Relaxed structures from a DFT study of an ordered monolayer of the aminosilane C12H29NSi (O-H* + R-SiMe2(NMe2) → O-SiMe2R* + HNMe2, R = octyl) on β-Si3N4(0001) with 6.0 OH and 6.0 NH per nm²; 2 molecules per nm², 1 per cell

They can include metastable forms, forms that only their symmetry keeps from distorting, and reference structures, such as a clean host or a free molecule. Many lattices were held, and may come from another functional. Learned potentials proposed many of the starting structures, and made any amorphous part.

A slab (10 C, 34 H, 20 N, 3 O and 16 Si atoms), relaxed in rev-vdW-DF2 with the first 20 atoms held:
83
Lattice="6.5791 3.7984 0 -6.5791 3.7984 0 0 0 42" pbc="T T F"
H 1.971 1.461 1
H 4.328 4.775 1
H 0.28 5.159 1
H -0.657 2.727 1.36
H -3.89 3.005 1.359
H -2.033 5.664 1.36
Si 1.52 2.207 2.197
N -0.203 2.392 2.197
N -4.406 2.779 2.197
N 2.193 3.798 2.197
Si 3.908 4.011 2.197
Si 1.152 5.177 2.197
N -1.97 6.225 2.197
N 1.97 1.372 3.649
Si -1.152 2.42 3.649
Si -3.908 3.586 3.649
N -2.193 3.798 3.649
N 4.406 4.818 3.649
N 0.203 5.205 3.649
Si -1.52 5.389 3.649
Si 1.512 2.205 5.109
N -0.219 2.392 5.11
N -4.391 2.788 5.106
N 2.191 3.8 5.137
Si 3.914 4.004 5.12
Si 1.153 5.189 5.112
N -1.964 6.208 5.115
N 1.968 1.381 6.564
Si -1.15 2.399 6.587
Si -3.91 3.596 6.575
N 4.412 4.789 6.593
N 0.221 5.24 6.577
Si -1.505 5.385 6.589
N -2.19 3.792 6.678
Si 1.543 2.212 8.042
N -0.141 2.413 7.964
N -4.384 2.729 8.003
N -2.007 6.221 8.032
Si 3.916 4.021 8.078
Si 1.145 5.146 8.057
N 2.206 3.794 8.198
H -3.574 2.623 8.627
H -2.532 5.585 8.654
H -0.603 2.752 8.809
H -4.699 4.179 9.197
H -0.622 5.771 9.19
O 2.064 1.344 9.351
O 4.406 4.882 9.376
O 0.162 5.191 9.376
H -1.12 3.531 10.835
H -2.893 3.744 10.785
Si 4.283 5.119 11.039
H 1.767 5.08 11.177
C -2.075 3.169 11.252
H 2.466 3.463 11.405
H -0.629 7.094 11.365
H 0.835 1.526 11.508
C 2.608 4.533 11.631
C 5.626 4.17 11.965
H -2.071 3.428 12.321
C 0.275 1.19 12.399
H 2.547 4.652 12.727
H -5.062 3.269 12.819
H -3.562 5.271 12.8
H -0.048 2.111 12.921
H 5.139 3.743 12.864
C -5.364 4.208 13.321
C -4.111 4.989 13.718
H -1.363 5.025 13.789
H 2.179 2.143 14.203
H -3.05 3.178 14.245
H -5.918 3.9 14.23
C -3.173 4.205 14.641
H 1.01 4.724 14.648
C -1.793 4.846 14.794
H -0.754 2.991 15.166
H -1.896 5.847 15.257
C -0.809 4.004 15.609
H -3.643 4.082 15.635
C 0.592 4.613 15.663
H 0.575 5.615 16.121
H 1.287 3.989 16.247
H -1.201 3.868 16.633

A slab (10 C, 34 H, 20 N, 3 O and 16 Si atoms), relaxed in rev-vdW-DF2 with the first 20 atoms held:
83
Lattice="6.5791 3.7984 0 -6.5791 3.7984 0 0 0 42" pbc="T T F"
H 1.971 1.461 1
H 4.328 4.775 1
H 0.28 5.159 1
H -0.657 2.727 1.36
H -3.89 3.005 1.359
H -2.033 5.664 1.36
Si 1.52 2.207 2.197
N -0.203 2.392 2.197
N -4.406 2.779 2.197
N 2.193 3.798 2.197
Si 3.908 4.011 2.197
Si 1.152 5.177 2.197
N -1.97 6.225 2.197
N 1.97 1.372 3.649
Si -1.152 2.42 3.649
Si -3.908 3.586 3.649
N -2.193 3.798 3.649
N 4.406 4.818 3.649
N 0.203 5.205 3.649
Si -1.52 5.389 3.649
Si 1.511 2.206 5.118
N -0.22 2.394 5.117
N -4.398 2.793 5.11
N 2.195 3.801 5.135
Si 3.917 4.004 5.112
Si 1.153 5.186 5.109
N -1.972 6.205 5.106
N 1.949 1.383 6.589
Si -1.158 2.403 6.595
Si -3.925 3.594 6.588
N 4.426 4.784 6.577
N 0.207 5.206 6.562
Si -1.515 5.385 6.574
N -2.197 3.793 6.686
N -0.18 2.406 8.042
N -4.43 2.722 7.967
Si 1.134 5.161 8.041
N -2.027 6.23 8.002
Si 1.537 2.198 8.074
Si 3.878 4.03 8.054
N 2.175 3.798 8.187
H -2.541 5.589 8.623
H -0.467 3.179 8.664
H -3.867 2.915 8.798
H -1.288 1.425 9.225
H -0.645 5.754 9.176
O 0.114 5.135 9.346
O 2.115 1.374 9.361
O 4.385 4.855 9.381
H -3.433 2.614 10.862
H -2.185 3.882 10.982
Si -4.425 4.953 11.029
H 0.067 7.41 11.048
H 1.618 4.271 11.155
H -0.291 1.538 11.32
H 3.809 2.904 11.34
C -3.189 3.577 11.334
C 0.415 0.726 11.558
C 2.881 2.652 11.895
C 2.061 3.931 12.108
H -3.104 3.394 12.42
H 2.753 4.736 12.418
H -0.082 5.591 12.488
H 0.361 0.552 12.644
H 0.17 3.127 12.849
H 3.229 2.274 12.877
C 0.958 3.833 13.168
C 0.333 5.201 13.436
H 1.135 5.907 13.728
H 5.024 3.319 13.82
H 1.379 3.424 14.107
H -1.607 4.589 14.179
C -0.761 5.227 14.503
C -1.265 6.646 14.777
H 3.326 4.804 14.978
H -0.43 7.257 15.173
H 3.308 2.298 15.361
H -0.382 4.778 15.442
C 4.133 2.928 15.744
C 3.636 4.361 15.94
H 4.431 5.002 16.356
H 2.774 4.407 16.624
H -2.157 6.292 16.718

A slab (10 C, 34 H, 20 N, 3 O and 16 Si atoms), relaxed in rev-vdW-DF2 with the first 20 atoms held:
83
Lattice="6.5791 3.7984 0 -6.5791 3.7984 0 0 0 42" pbc="T T F"
H 1.971 1.461 1
H 4.328 4.775 1
H 0.28 5.159 1
H -0.657 2.727 1.36
H -3.89 3.005 1.359
H -2.033 5.664 1.36
Si 1.52 2.207 2.197
N -0.203 2.392 2.197
N -4.406 2.779 2.197
N 2.193 3.798 2.197
Si 3.908 4.011 2.197
Si 1.152 5.177 2.197
N -1.97 6.225 2.197
N 1.97 1.372 3.649
Si -1.152 2.42 3.649
Si -3.908 3.586 3.649
N -2.193 3.798 3.649
N 4.406 4.818 3.649
N 0.203 5.205 3.649
Si -1.52 5.389 3.649
Si 1.51 2.203 5.113
N -0.218 2.404 5.106
N -4.396 2.792 5.117
N 2.193 3.796 5.135
Si 3.914 4.006 5.107
Si 1.154 5.186 5.118
N -1.964 6.211 5.11
N 1.934 1.372 6.58
Si -1.157 2.418 6.575
Si -3.917 3.599 6.595
N 4.402 4.818 6.557
N 0.221 5.217 6.588
Si -1.506 5.401 6.589
N -2.194 3.805 6.686
N -0.164 2.44 8
N -4.405 2.752 8.043
Si 3.901 4.038 8.035
N -2.002 6.281 7.967
Si 1.556 2.224 8.057
Si 1.13 5.168 8.071
N 2.201 3.817 8.186
H -0.472 3.191 8.634
H -3.586 2.604 8.655
H -2.049 5.716 8.818
H -1.265 1.469 9.179
H -4.678 4.199 9.216
O 4.387 4.944 9.329
O 2.015 1.371 9.389
O 0.125 5.087 9.366
H -6.202 3.89 11.048
H -2.763 4.348 10.98
H 2.788 5.383 11.036
H 5.272 3.33 11.131
Si 0.265 5.2 11.05
H -0.561 2.925 11.265
H 2.23 3.736 11.374
C -0.286 6.929 11.495
C 2.019 4.804 11.564
C -0.797 3.858 11.818
C -2.317 4.027 11.942
H -2.758 3.039 12.16
H 1.767 1.286 12.36
H 2.137 4.985 12.647
H -0.278 7.076 12.587
H -0.373 3.694 12.828
H -2.53 6.033 12.791
C -2.774 4.987 13.049
C -4.276 4.854 13.299
H -4.502 3.793 13.525
H -0.283 1.648 13.7
H -2.221 4.759 13.981
H 1.86 2.995 14.158
C 1.735 1.927 14.42
C 0.253 1.628 14.668
H -2.438 2.355 14.779
H 0.149 0.592 15.046
H -0.302 3.626 15.273
H 2.31 1.769 15.352
C -0.445 2.588 15.63
C -1.94 2.293 15.762
H -2.109 1.276 16.153
H -2.442 3.002 16.438
H 0.04 2.54 16.623
